Relaxed structures: Pnna SnWO4(010) on R-3c InF3(01-12)

1 cell of SnWO4(010) on 1 of InF3(01-12), with [001] along [2-1-10]; the film is strained by +3.3% and +2.1% in the plane and −1.4% along its normal. The learned potential PET-MAD placed the film on the substrate, for up to three pairs of terminations. DFT then relaxed up to 6 Å on each side of the interface, with the rest of the substrate held and the rest of the film rigid, and the same atoms of each slab alone.

The interface (30 F, 10 In, 32 O, 8 Sn and 8 W atoms), relaxed in r2SCAN+rVV10:
88
Lattice="5.0827 0 0 0 5.7461 0 0 0 56" pbc="T T F"
F 1.65 5.462 7.084
F 4.266 0.676 8.345
F 3.549 3.515 8.256
In 2.543 5.303 8.809
In 5.052 2.406 9.056
F 1.706 1.412 9.463
F 0.923 4.131 9.535
F 3.249 5.039 10.776
F 4.193 2.148 10.9
F 0.872 0.093 12.134
F 1.653 2.967 12.138
In 0 1.875 12.739
In 2.541 4.748 12.739
F 3.409 0.795 13.339
F 4.215 3.668 13.339
F 0.805 1.563 14.631
F 1.736 4.436 14.631
F 3.409 2.33 15.924
F 4.215 5.204 15.924
In 0 1.25 16.524
In 2.541 4.123 16.524
F 1.673 0.17 17.123
F 0.868 3.043 17.123
F 4.277 0.938 18.416
F 3.347 3.811 18.416
F 1.673 1.705 19.708
F 0.868 4.579 19.708
In 0.001 0.623 20.306
In 2.541 3.496 20.298
F 4.215 2.416 20.885
F 3.411 5.285 20.887
F 0.739 0.313 22.225
F 1.754 3.214 22.192
F 3.359 1.107 23.444
F 4.22 3.961 23.534
In 5.02 0.019 24.113
In 2.526 2.908 24.094
F 0.791 1.921 24.623
F 1.692 4.737 24.656
F 3.242 2.447 25.96
Sn 4.668 0.938 26.785
O 1.325 0.029 27.629
O 0.321 2.664 27.578
O 3.635 1.186 28.594
O 3.429 4.253 28.613
W 2.142 0.239 29.238
W 4.72 3.199 29.19
O 1.171 1.587 29.836
O 0.837 4.424 29.769
O 3.95 2.636 30.799
O 2.941 5.485 30.903
Sn 4.526 0.639 32.058
Sn 2.365 3.515 32.056
O 2.916 1.497 33.253
O 3.979 4.364 33.253
O 0.912 2.826 34.4
O 0.895 5.703 34.396
W 2.177 1.069 34.935
W 4.716 3.941 34.935
O 3.43 2.836 35.48
O 3.463 5.708 35.474
O 1.437 1.489 36.621
O 0.376 4.371 36.618
Sn 4.906 0.62 37.807
Sn 1.983 3.496 37.808
O 0.378 2.635 39.005
O 1.432 5.516 39.005
O 3.457 1.302 40.143
O 3.442 4.178 40.139
W 2.175 0.192 40.686
W 4.717 3.064 40.685
O 0.895 1.3 41.234
O 0.918 4.172 41.23
O 3.971 2.643 42.368
O 2.921 5.506 42.369
Sn 4.526 0.639 43.561
Sn 2.365 3.515 43.56
O 3.979 4.395 44.701
O 2.924 1.514 44.783
O 0.648 2.558 45.812
O 1.007 5.459 45.861
W 2.185 0.952 46.422
W 4.727 3.899 46.382
O 3.247 2.978 46.994
O 3.518 5.673 46.96
O 0.452 4.125 48.016
O 1.534 1.437 48.062
Sn 2.142 3.268 48.885

The strained slab of Pnna SnWO4(010) alone (32 O, 8 Sn and 8 W atoms), relaxed in r2SCAN+rVV10:
48
Lattice="5.0827 0 0 0 5.7461 0 0 0 35.84" pbc="T T F"
Sn 4.712 0.886 6.871
O 1.336 0.039 7.707
O 0.256 2.71 7.666
O 3.618 1.198 8.745
O 3.368 4.255 8.739
W 4.683 3.213 9.299
W 2.131 0.265 9.35
O 1.135 1.613 9.914
O 0.785 4.454 9.863
O 3.933 2.66 10.929
O 2.892 5.513 11.021
Sn 4.5 0.662 12.168
Sn 2.339 3.538 12.167
O 2.89 1.52 13.364
O 3.954 4.387 13.364
O 0.886 2.848 14.51
O 0.87 5.726 14.506
W 2.152 1.091 15.046
W 4.691 3.963 15.045
O 3.405 2.858 15.591
O 3.438 5.73 15.585
O 1.411 1.511 16.732
O 0.351 4.394 16.729
Sn 4.88 0.643 17.918
Sn 1.958 3.518 17.919
O 0.352 2.657 19.115
O 1.407 5.538 19.116
O 3.416 4.201 20.249
O 3.431 1.324 20.254
W 2.15 0.214 20.797
W 4.692 3.086 20.795
O 0.87 1.323 21.345
O 0.892 4.194 21.341
O 3.945 2.666 22.479
O 2.896 5.528 22.48
Sn 4.5 0.662 23.672
Sn 2.339 3.538 23.671
O 3.953 4.417 24.812
O 2.898 1.537 24.894
O 0.623 2.58 25.923
O 0.982 5.481 25.972
W 2.159 0.975 26.532
W 4.701 3.921 26.492
O 3.222 3.001 27.105
O 3.492 5.695 27.071
O 0.426 4.148 28.127
O 1.508 1.459 28.172
Sn 2.117 3.291 28.996
